Relaxed point defects in Ga3AlP4 (I-42m)

Each is one defect in a periodic cell, named by the atoms that it adds and removes. Nearby atoms may have rearranged, and its site needn't be the most stable one. Unless it was free, the lattice is the bulk crystal's, which may come from another functional.

Cu in place of one Ga atom (Al6CuGa17P24, charge -2), relaxed in r2SCAN:
48
Lattice="2.7296 -8.1887 -5.459 2.7296 8.1887 -5.459 8.1887 -2.7296 5.459" pbc="T T T"
Ga 5.455 -2.717 -8.192
Ga 8.146 0.022 -8.146
P 6.782 1.411 -6.869
P 4.145 4.052 -6.871
P 6.819 -4.102 -6.826
P 4.099 -1.351 -6.823
P 9.56 -1.362 -6.831
Ga 8.192 -2.728 -5.467
Al 5.507 0.029 -5.494
Ga 8.166 2.674 -5.486
Ga 2.768 2.776 -5.494
Al 5.412 5.434 -5.486
Al 5.428 -5.422 -5.423
Ga 2.784 -2.753 -5.433
Ga 13.597 -2.699 -5.426
Al 10.948 -0.043 -5.421
P 6.812 -6.831 -4.093
P 4.051 -4.14 -4.051
P 9.55 -4.095 -4.091
P 6.829 -1.366 -4.097
P 4.097 1.361 -4.111
P 9.567 1.362 -4.093
P 6.821 4.087 -4.115
P 4.091 6.831 -4.102
P 12.335 -1.31 -4.047
Ga 5.438 -2.765 -2.776
Ga 10.96 -2.692 -2.77
Cu 2.735 -5.453 -2.729
Ga 8.186 -5.468 -2.726
Ga 2.728 0.002 -2.734
Ga 8.207 -0.009 -2.734
Ga 5.456 2.73 -2.742
Ga 10.947 2.695 -2.685
Ga 8.178 5.447 -2.737
P 6.818 -4.1 -1.363
P 4.09 -1.381 -1.372
P 9.567 -1.368 -1.358
P 1.365 1.364 -1.353
P 6.824 1.36 -1.368
P 9.549 4.092 -1.369
P 9.552 -6.826 -1.348
Al 8.199 -2.742 -0.004
Ga 5.439 -0.004 -0.008
Al 8.185 2.734 0.002
P 9.555 -4.108 1.365
P 6.824 -1.368 1.355
P 9.547 1.36 1.362
Ga 8.186 0.002 2.741

Cu in place of one Ga atom (Al6CuGa17P24), relaxed in r2SCAN:
48
Lattice="2.7296 -8.1887 -5.459 2.7296 8.1887 -5.459 8.1887 -2.7296 5.459" pbc="T T T"
Ga 5.455 -2.726 -8.206
P 6.816 -4.094 -6.832
P 4.092 -1.36 -6.837
P 9.539 -1.35 -6.834
P 6.749 1.432 -6.821
P 4.171 4.026 -6.822
Al 5.422 -5.417 -5.455
Ga 2.77 -2.749 -5.476
Ga 8.183 -2.727 -5.481
Al 5.458 0.01 -5.475
Ga 2.757 2.732 -5.481
P 6.81 -6.809 -4.107
P 9.554 -4.094 -4.111
P 6.833 -1.366 -4.102
P 9.564 1.342 -4.11
P 4.087 1.357 -4.085
P 6.83 4.091 -4.088
P 4.074 6.833 -4.109
P 4.042 -4.126 -4.04
P 12.331 -1.334 -4.049
Ga 5.407 -8.138 -2.752
Cu 2.731 -5.456 -2.765
Ga 5.443 -2.748 -2.778
Ga 10.938 -2.707 -2.783
Ga 8.188 -5.454 -2.748
Ga 2.73 -0.007 -2.726
Ga 8.198 -0.009 -2.74
Ga 5.457 2.726 -2.737
P 9.559 -6.821 -1.374
P 6.825 -4.097 -1.369
P 4.1 -1.376 -1.367
P 9.565 -1.372 -1.367
P 1.36 1.372 -1.366
P 6.821 1.356 -1.373
P 9.573 4.074 -1.376
Ga 10.889 -10.895 -0.012
Al 8.226 -8.22 -0.007
Ga 5.448 -5.468 -0.023
Al 2.732 -2.739 -0.01
Al 8.2 -2.742 -0.013
Ga 5.447 -0.001 -0.017
Al 8.189 2.723 -0.019
P 6.823 -1.367 1.348
P 9.555 1.362 1.347
P 9.572 -4.115 1.362
Ga 8.239 -5.516 2.707
Ga 5.465 -2.732 2.708
Ga 8.192 -0.002 2.711

Cu in place of one Ga atom (Al6CuGa17P24, charge +2), relaxed in r2SCAN:
48
Lattice="2.7296 -8.1887 -5.459 2.7296 8.1887 -5.459 8.1887 -2.7296 5.459" pbc="T T T"
Ga 5.466 -0.01 -10.893
Ga 5.46 -2.772 -8.187
Ga 8.205 -0.028 -8.197
P 6.787 1.416 -6.912
P 4.122 4.077 -6.92
P 6.803 -4.115 -6.783
P 4.086 -1.41 -6.811
P 9.567 -1.392 -6.785
Ga 8.184 -2.75 -5.46
Al 5.432 0.027 -5.517
Al 5.445 -5.475 -5.385
Ga 2.715 -2.753 -5.413
Al 10.938 -0.024 -5.418
P 6.846 -6.842 -4.054
P 9.532 -4.136 -4.09
P 6.844 -1.327 -4.134
P 4.082 1.383 -4.112
P 9.541 1.384 -4.117
P 6.807 4.093 -4.097
P 4.093 6.795 -4.077
P 4.084 -4.092 -3.951
P 12.309 -1.392 -3.97
Cu 2.712 -5.46 -2.796
Ga 10.876 -2.779 -2.752
Ga 5.486 -2.667 -2.755
Ga 8.185 0.026 -2.759
Ga 8.195 -5.476 -2.697
Ga 2.739 0.016 -2.719
Ga 5.446 2.726 -2.737
P 6.836 -4.069 -1.368
P 9.547 -1.361 -1.398
P 4.11 -1.338 -1.354
P 6.82 1.37 -1.374
P 9.58 -6.852 -1.325
P 1.365 1.373 -1.321
P 9.551 4.107 -1.344
Ga 5.432 -5.431 -0.065
Al 2.733 -2.748 -0.056
Ga 10.934 -0.005 -0.074
Al 8.194 -2.704 -0.013
Ga 5.48 0.009 -0.005
Al 8.189 2.714 -0.012
P 9.569 1.349 1.344
P 9.562 -4.065 1.373
P 6.833 -1.353 1.369
Ga 8.178 -5.432 2.689
Ga 5.466 -2.727 2.695
Ga 8.214 -0.013 2.731

Cu in place of one Ga atom (Al6CuGa17P24, charge -1, atomic moments summing to 0.7 μB), relaxed in r2SCAN:
48
Lattice="2.7296 -8.1887 -5.459 2.7296 8.1887 -5.459 8.1887 -2.7296 5.459" pbc="T T T"
Ga 5.455 -2.719 -8.193
Ga 8.142 0.045 -8.182
P 6.819 -4.097 -6.83
P 4.093 -1.356 -6.827
P 9.544 -1.352 -6.83
P 6.761 1.426 -6.832
P 4.162 4.033 -6.831
Ga 8.185 -2.728 -5.47
Al 5.474 0.017 -5.473
Ga 2.758 2.748 -5.476
Ga 8.176 2.705 -5.475
Al 5.444 5.444 -5.467
Al 5.43 -5.421 -5.441
Ga 2.772 -2.749 -5.45
Ga 13.61 -2.706 -5.446
Al 10.946 -0.034 -5.44
P 6.815 -6.817 -4.1
P 4.056 -4.128 -4.052
P 9.548 -4.095 -4.1
P 6.832 -1.363 -4.098
P 12.323 -1.332 -4.052
P 4.089 1.357 -4.09
P 9.564 1.354 -4.095
P 6.827 4.088 -4.094
P 4.086 6.833 -4.102
Cu 2.732 -5.457 -2.755
Ga 5.442 -2.752 -2.772
Ga 10.942 -2.705 -2.77
Ga 8.188 -5.462 -2.73
Ga 2.727 -0.003 -2.721
Ga 8.202 -0.01 -2.729
Ga 5.456 2.725 -2.734
Ga 10.964 2.683 -2.716
P 9.556 -6.826 -1.356
P 6.821 -4.097 -1.365
P 4.096 -1.378 -1.365
P 9.566 -1.372 -1.358
P 1.362 1.367 -1.356
P 6.824 1.358 -1.366
P 9.563 4.079 -1.368
Al 8.196 -2.741 -0.003
Ga 5.445 -0.003 -0.007
Al 8.186 2.727 -0.001
P 9.563 -4.109 1.366
P 6.823 -1.367 1.357
P 9.553 1.361 1.36
Ga 5.457 -2.736 2.722
Ga 8.189 0 2.731

Cu in place of one Ga atom (Al6CuGa17P24, charge +1, atomic moments summing to 0.6 μB), relaxed in r2SCAN:
48
Lattice="2.7296 -8.1887 -5.459 2.7296 8.1887 -5.459 8.1887 -2.7296 5.459" pbc="T T T"
Ga 5.455 -2.743 -8.201
P 6.778 1.431 -6.865
P 4.156 4.065 -6.868
P 6.801 -4.101 -6.808
P 4.087 -1.383 -6.825
P 9.543 -1.369 -6.815
Ga 8.177 -2.737 -5.474
Ga 13.62 -2.725 -5.459
Al 5.446 0.023 -5.499
Ga 2.755 2.737 -5.509
Al 5.43 -5.454 -5.423
Ga 2.736 -2.75 -5.446
Al 10.936 -0.027 -5.448
P 6.826 -6.826 -4.081
P 9.539 -4.111 -4.103
P 6.831 -1.347 -4.118
P 4.083 1.374 -4.102
P 9.553 1.366 -4.109
P 6.815 4.092 -4.091
P 4.076 6.82 -4.1
P 4.059 -4.11 -3.994
P 12.313 -1.357 -4.023
Ga 5.436 -8.178 -2.753
Cu 2.711 -5.469 -2.777
Ga 5.458 -2.708 -2.76
Ga 10.904 -2.74 -2.767
Ga 8.189 0.008 -2.75
Ga 8.19 -5.462 -2.725
Ga 2.729 0.01 -2.728
Ga 5.446 2.729 -2.736
P 9.566 -6.838 -1.353
P 6.831 -4.078 -1.367
P 9.559 -1.36 -1.382
P 4.101 -1.348 -1.363
P 6.817 1.363 -1.375
P 9.555 4.088 -1.369
P 1.354 1.369 -1.344
Ga 5.444 -5.448 -0.039
Al 2.736 -2.734 -0.028
Al 8.196 -2.716 -0.014
Ga 5.463 0.005 -0.011
Al 8.184 2.722 -0.02
P 9.56 1.361 1.341
P 9.563 -4.087 1.365
P 6.824 -1.358 1.362
Ga 8.211 -5.473 2.701
Ga 5.457 -2.729 2.702
Ga 8.203 -0.004 2.718
